Relaxed structures: Ag2CaNI

In Ag2CaNI, a fraction x of the Ca atoms was replaced by Cd. Every composition used one cell of 10 atoms with 2 of these sites, and the atoms and the lattice relaxed.

Ag2CdNI (P4/mmm), relaxed in PBE:
{"group": "P4/mmm", "cell": {"a": 4.825, "c": 4.386}, "sites": [["Ag", "2f", 0, 0.5, 0], ["Cd", "1d", 0.5, 0.5, 0.5], ["I", "1b", 0, 0, 0.5], ["N", "1c", 0.5, 0.5, 0]]}
